Relaxed structures: AgZn2GaTe4

In AgZn2GaTe4, every Zn atom was replaced by Ca, Mn or Hg. Each began in the structure of AgZn2GaTe4, and the atoms and the lattice relaxed within its symmetry.

AgZn2GaTe4 (I-42m), relaxed in SG4 (VASP):
{"group": "I-42m", "cell": {"a": 6.165, "c": 12.111}, "sites": [["Ag", "2a", 0, 0, 0], ["Ga", "2b", 0, 0, 0.5], ["Te", "8i", 0.2432, 0.2432, 0.6279], ["Zn", "4d", 0, 0.5, 0.25]]}

AgZn2GaTe4 (I-42m), relaxed in r2SCAN0 (our DFT code):
{"group": "I-42m", "cell": {"a": 6.225, "c": 12.139}, "sites": [["Ag", "2a", 0, 0, 0], ["Ga", "2b", 0, 0, 0.5], ["Te", "8i", 0.2392, 0.2392, 0.6279], ["Zn", "4d", 0, 0.5, 0.25]]}

AgZn2GaTe4 (I-42m), relaxed in HSE06 (our DFT code):
{"group": "I-42m", "cell": {"a": 6.257, "c": 12.226}, "sites": [["Ag", "2a", 0, 0, 0], ["Ga", "2b", 0, 0, 0.5], ["Te", "8i", 0.24, 0.24, 0.6277], ["Zn", "4d", 0, 0.5, 0.25]]}

AgZn2GaTe4 (I-42m), relaxed in LDA (SIESTA):
{"group": "I-42m", "cell": {"a": 6.109, "c": 11.974}, "sites": [["Ag", "2a", 0, 0, 0], ["Ga", "2b", 0, 0, 0.5], ["Te", "8i", 0.2443, 0.2443, 0.6286], ["Zn", "4d", 0, 0.5, 0.25]]}

AgCa2GaTe4 (I-42m), unstable to distortion according to a learned potential, relaxed in HSE06 (our DFT code):
{"group": "I-42m", "cell": {"a": 6.674, "c": 13.502}, "sites": [["Ag", "2a", 0, 0, 0], ["Ca", "4d", 0, 0.5, 0.25], ["Ga", "2b", 0, 0, 0.5], ["Te", "8i", 0.2341, 0.2341, 0.6075]]}

AgMn2GaTe4 (I-42m), spin-polarized, not the ground state, relaxed in r2SCAN (our DFT code):
{"group": "I-42m", "cell": {"a": 6.374, "c": 12.334}, "sites": [["Ag", "2a", 0, 0, 0], ["Ga", "2b", 0, 0, 0.5], ["Mn", "4d", 0, 0.5, 0.25], ["Te", "8i", 0.2388, 0.2388, 0.6239]]}

AgHg2GaTe4 (I-42m), relaxed in SG4 (VASP):
{"group": "I-42m", "cell": {"a": 6.383, "c": 12.597}, "sites": [["Ag", "2a", 0, 0, 0], ["Ga", "2b", 0, 0, 0.5], ["Hg", "4d", 0, 0.5, 0.25], ["Te", "8i", 0.2428, 0.2428, 0.6168]]}

AgHg2GaTe4 (I-42m), relaxed in r2SCAN0 (our DFT code):
{"group": "I-42m", "cell": {"a": 6.439, "c": 12.533}, "sites": [["Ag", "2a", 0, 0, 0], ["Ga", "2b", 0, 0, 0.5], ["Hg", "4d", 0, 0.5, 0.25], ["Te", "8i", 0.2384, 0.2384, 0.6178]]}

AgHg2GaTe4 (I-42m), relaxed in LDA (SIESTA):
{"group": "I-42m", "cell": {"a": 6.317, "c": 12.312}, "sites": [["Ag", "2a", 0, 0, 0], ["Ga", "2b", 0, 0, 0.5], ["Hg", "4d", 0, 0.5, 0.25], ["Te", "8i", 0.2443, 0.2443, 0.6181]]}

AgMn2GaTe4 (I-42m), held on the lattice of AgZn2GaTe4, spin-polarized, relaxed in r2SCAN (our DFT code):
{"group": "I-42m", "cell": {"a": 6.232, "c": 12.192}, "sites": [["Ag", "2a", 0, 0, 0], ["Ga", "2b", 0, 0, 0.5], ["Mn", "4d", 0, 0.5, 0.25], ["Te", "8i", 0.2399, 0.2399, 0.624]]}

AgMn2GaTe4 (I-42m), held on the lattice of AgZn2GaTe4, spin-polarized, relaxed in PBEsol (our DFT code):
{"group": "I-42m", "cell": {"a": 6.168, "c": 12.13}, "sites": [["Ag", "2a", 0, 0, 0], ["Ga", "2b", 0, 0, 0.5], ["Mn", "4d", 0, 0.5, 0.25], ["Te", "8i", 0.2431, 0.2431, 0.6267]]}

AgMn2GaTe4 (I-42m), held on the lattice of AgZn2GaTe4, spin-polarized, relaxed in HSE06 (our DFT code):
{"group": "I-42m", "cell": {"a": 6.257, "c": 12.226}, "sites": [["Ag", "2a", 0, 0, 0], ["Ga", "2b", 0, 0, 0.5], ["Mn", "4d", 0, 0.5, 0.25], ["Te", "8i", 0.2392, 0.2392, 0.6229]]}
